Relaxed structures: P21/m ZrSe3(001) on Pnma GeS(100)

4 cells of ZrSe3(001) on 5 of GeS(100), with [010] along [010]; the film is strained by +1.7% and −4.2% in the plane and +1.6% along its normal. The learned potential PET-MAD placed the film on the substrate, for up to three pairs of terminations. DFT then relaxed up to 6 Å on each side of the interface, with the rest of the substrate held and the rest of the film rigid, and the same atoms of each slab alone.

The interface (50 Ge, 50 S, 72 Se and 24 Zr atoms), relaxed in r2SCAN+rVV10:
196
Lattice="3.6021 0 0 0 22.0465 0 0 0 67.2" pbc="T T F"
Ge 2.701 2.646 7.233
Ge 2.701 7.055 7.233
Ge 2.701 11.465 7.233
Ge 2.701 15.874 7.233
Ge 2.701 20.283 7.233
S 0.903 4.247 7.543
S 0.903 8.656 7.543
S 0.903 13.065 7.543
S 0.903 17.475 7.543
S 0.903 21.884 7.543
S 2.705 2.056 9.574
S 2.705 6.465 9.574
S 2.705 10.875 9.574
S 2.705 15.284 9.574
S 2.705 19.693 9.574
Ge 0.904 0.457 9.876
Ge 0.904 4.867 9.876
Ge 0.904 9.276 9.876
Ge 0.904 13.685 9.876
Ge 0.904 18.095 9.876
Ge 2.702 3.83 12.597
Ge 2.702 8.239 12.597
Ge 2.702 12.649 12.597
Ge 2.702 17.058 12.597
Ge 2.702 21.468 12.597
S 0.9 2.235 12.893
S 0.9 6.644 12.893
S 0.9 11.054 12.893
S 0.9 15.463 12.893
S 0.9 19.872 12.893
S 2.702 0.03 14.962
S 2.702 4.44 14.962
S 2.702 8.849 14.962
S 2.702 13.258 14.962
S 2.702 17.668 14.962
Ge 0.9 1.626 15.258
Ge 0.9 6.035 15.258
Ge 0.9 10.444 15.258
Ge 0.9 14.854 15.258
Ge 0.9 19.263 15.258
Ge 2.702 2.784 17.857
Ge 2.702 7.193 17.857
Ge 2.702 11.602 17.857
Ge 2.702 16.012 17.857
Ge 2.702 20.421 17.857
S 0.9 4.379 18.152
S 0.9 8.788 18.152
S 0.9 13.198 18.152
S 0.9 17.607 18.152
S 0.9 22.016 18.152
S 2.702 2.174 20.222
S 2.702 6.584 20.222
S 2.702 10.993 20.222
S 2.702 15.402 20.222
S 2.702 19.811 20.222
Ge 0.9 0.579 20.517
Ge 0.9 4.988 20.517
Ge 0.9 9.398 20.517
Ge 0.9 13.807 20.517
Ge 0.9 18.216 20.517
Ge 2.702 3.83 23.116
Ge 2.702 8.239 23.116
Ge 2.702 12.649 23.116
Ge 2.702 17.058 23.116
Ge 2.702 21.468 23.116
S 0.9 2.235 23.411
S 0.9 6.644 23.411
S 0.9 11.054 23.411
S 0.9 15.463 23.411
S 0.9 19.872 23.411
S 2.702 0.03 25.481
S 2.702 4.44 25.481
S 2.702 8.849 25.481
S 2.702 13.258 25.481
S 2.702 17.668 25.481
Ge 0.9 1.626 25.776
Ge 0.9 6.035 25.776
Ge 0.9 10.444 25.776
Ge 0.9 14.854 25.776
Ge 0.9 19.263 25.776
Ge 2.705 2.692 28.483
Ge 2.704 7.087 28.488
Ge 2.703 11.509 28.456
Ge 2.703 15.915 28.488
Ge 2.704 20.324 28.46
S 0.903 4.294 28.78
S 0.903 8.691 28.767
S 0.902 13.109 28.754
S 0.902 17.514 28.794
S 0.903 21.925 28.755
S 2.703 2.067 30.824
S 2.704 6.493 30.839
S 2.705 10.901 30.802
S 2.706 15.289 30.826
S 2.706 19.724 30.809
Ge 0.902 0.464 31.101
Ge 0.903 4.889 31.122
Ge 0.905 9.303 31.1
Ge 0.905 13.684 31.103
Ge 0.905 18.13 31.13
Se 2.723 2.963 34.434
Se 2.721 5.319 34.416
Se 2.721 8.485 34.399
Se 2.722 10.842 34.435
Se 2.722 13.993 34.405
Se 2.721 16.348 34.42
Se 2.723 19.5 34.421
Se 2.72 21.855 34.407
Zr 0.921 4.145 36.097
Zr 0.921 9.65 36.09
Zr 0.921 15.167 36.087
Zr 0.921 20.681 36.089
Se 0.921 1.389 37.009
Se 0.921 6.9 37.008
Se 0.921 12.413 37.009
Se 0.921 17.925 37.008
Se 2.722 4.145 38.121
Se 2.722 9.654 38.116
Se 2.722 15.168 38.113
Se 2.722 20.68 38.114
Zr 2.721 1.391 39.029
Zr 2.721 6.902 39.029
Zr 2.721 12.414 39.029
Zr 2.721 17.926 39.029
Se 0.931 0.217 40.704
Se 0.91 2.549 40.729
Se 0.931 5.729 40.704
Se 0.91 8.061 40.729
Se 0.931 11.241 40.704
Se 0.91 13.572 40.729
Se 0.931 16.752 40.704
Se 0.91 19.084 40.729
Se 2.719 1.06 44.031
Se 2.724 4.237 44.004
Se 2.719 6.572 44.031
Se 2.724 9.749 44.004
Se 2.719 12.083 44.031
Se 2.724 15.26 44.004
Se 2.719 17.595 44.031
Se 2.724 20.772 44.004
Zr 0.92 5.396 45.706
Zr 0.92 10.908 45.706
Zr 0.92 16.42 45.706
Zr 0.92 21.931 45.706
Se 0.921 2.643 46.629
Se 0.921 8.155 46.629
Se 0.921 13.667 46.629
Se 0.921 19.178 46.629
Se 2.722 5.4 47.724
Se 2.722 10.911 47.724
Se 2.722 16.423 47.724
Se 2.722 21.934 47.724
Zr 2.721 2.646 48.648
Zr 2.721 8.158 48.648
Zr 2.721 13.669 48.648
Zr 2.721 19.181 48.648
Se 0.931 1.472 50.323
Se 0.91 3.805 50.348
Se 0.931 6.984 50.323
Se 0.91 9.316 50.348
Se 0.931 12.496 50.323
Se 0.91 14.828 50.348
Se 0.931 18.007 50.323
Se 0.91 20.339 50.348
Se 2.719 2.315 53.65
Se 2.724 5.492 53.623
Se 2.719 7.827 53.65
Se 2.724 11.004 53.623
Se 2.719 13.339 53.65
Se 2.724 16.515 53.623
Se 2.719 18.85 53.65
Se 2.724 22.027 53.623
Zr 0.92 1.14 55.324
Zr 0.92 6.652 55.324
Zr 0.92 12.163 55.324
Zr 0.92 17.675 55.324
Se 0.921 3.898 56.254
Se 0.921 9.409 56.254
Se 0.921 14.921 56.254
Se 0.921 20.433 56.254
Se 2.722 1.143 57.335
Se 2.722 6.655 57.335
Se 2.722 12.166 57.335
Se 2.722 17.678 57.335
Zr 2.719 3.901 58.269
Zr 2.719 9.413 58.269
Zr 2.719 14.924 58.269
Zr 2.719 20.436 58.269
Se 0.928 2.725 59.947
Se 0.909 5.072 59.947
Se 0.928 8.236 59.947
Se 0.909 10.584 59.947
Se 0.928 13.748 59.947
Se 0.909 16.095 59.947
Se 0.928 19.26 59.947
Se 0.909 21.607 59.947

The strained slab of P21/m ZrSe3(001) alone (72 Se and 24 Zr atoms), relaxed in r2SCAN+rVV10:
96
Lattice="3.6021 0 0 0 22.0465 0 0 0 40.32" pbc="T T F"
Se 2.726 2.968 7.401
Se 2.721 5.321 7.404
Se 2.726 8.479 7.401
Se 2.721 10.832 7.405
Se 2.726 13.991 7.401
Se 2.721 16.344 7.405
Se 2.726 19.503 7.401
Se 2.721 21.856 7.404
Zr 0.923 4.142 9.075
Zr 0.923 9.654 9.075
Zr 0.923 15.165 9.075
Zr 0.923 20.677 9.075
Se 0.923 1.387 9.997
Se 0.923 6.899 9.997
Se 0.922 12.411 9.997
Se 0.923 17.922 9.997
Se 2.724 4.142 11.1
Se 2.724 9.654 11.1
Se 2.724 15.165 11.1
Se 2.724 20.677 11.1
Zr 2.724 1.388 12.017
Zr 2.724 6.899 12.017
Zr 2.724 12.411 12.017
Zr 2.724 17.922 12.017
Se 0.933 0.214 13.692
Se 0.912 2.546 13.717
Se 0.933 5.726 13.692
Se 0.912 8.058 13.717
Se 0.933 11.237 13.692
Se 0.912 13.569 13.717
Se 0.933 16.749 13.692
Se 0.912 19.081 13.717
Se 2.721 1.057 17.019
Se 2.727 4.234 16.992
Se 2.721 6.568 17.019
Se 2.727 9.745 16.992
Se 2.721 12.08 17.019
Se 2.727 15.257 16.992
Se 2.721 17.592 17.019
Se 2.727 20.768 16.992
Zr 0.923 5.393 18.693
Zr 0.923 10.905 18.693
Zr 0.923 16.416 18.693
Zr 0.923 21.928 18.693
Se 0.923 2.64 19.617
Se 0.923 8.152 19.617
Se 0.923 13.663 19.617
Se 0.923 19.175 19.617
Se 2.724 5.396 20.712
Se 2.724 10.908 20.712
Se 2.724 16.42 20.712
Se 2.724 21.931 20.712
Zr 2.724 2.643 21.636
Zr 2.724 8.154 21.636
Zr 2.724 13.666 21.636
Zr 2.724 19.178 21.636
Se 0.933 1.469 23.311
Se 0.912 3.801 23.335
Se 0.933 6.981 23.311
Se 0.912 9.313 23.335
Se 0.933 12.492 23.311
Se 0.912 14.825 23.335
Se 0.933 18.004 23.311
Se 0.912 20.336 23.335
Se 2.721 2.312 26.638
Se 2.727 5.489 26.611
Se 2.721 7.824 26.638
Se 2.727 11.001 26.611
Se 2.721 13.335 26.638
Se 2.727 16.512 26.611
Se 2.721 18.847 26.638
Se 2.727 22.024 26.611
Zr 0.923 1.137 28.312
Zr 0.923 6.649 28.312
Zr 0.923 12.16 28.312
Zr 0.923 17.672 28.312
Se 0.923 3.895 29.242
Se 0.923 9.406 29.242
Se 0.923 14.918 29.242
Se 0.923 20.43 29.242
Se 2.724 1.14 30.323
Se 2.724 6.651 30.323
Se 2.724 12.163 30.323
Se 2.724 17.674 30.323
Zr 2.721 3.898 31.256
Zr 2.721 9.409 31.256
Zr 2.721 14.921 31.256
Zr 2.721 20.433 31.256
Se 0.93 2.721 32.935
Se 0.911 5.069 32.935
Se 0.93 8.233 32.935
Se 0.911 10.581 32.935
Se 0.93 13.745 32.935
Se 0.911 16.092 32.935
Se 0.93 19.256 32.935
Se 0.911 21.604 32.935
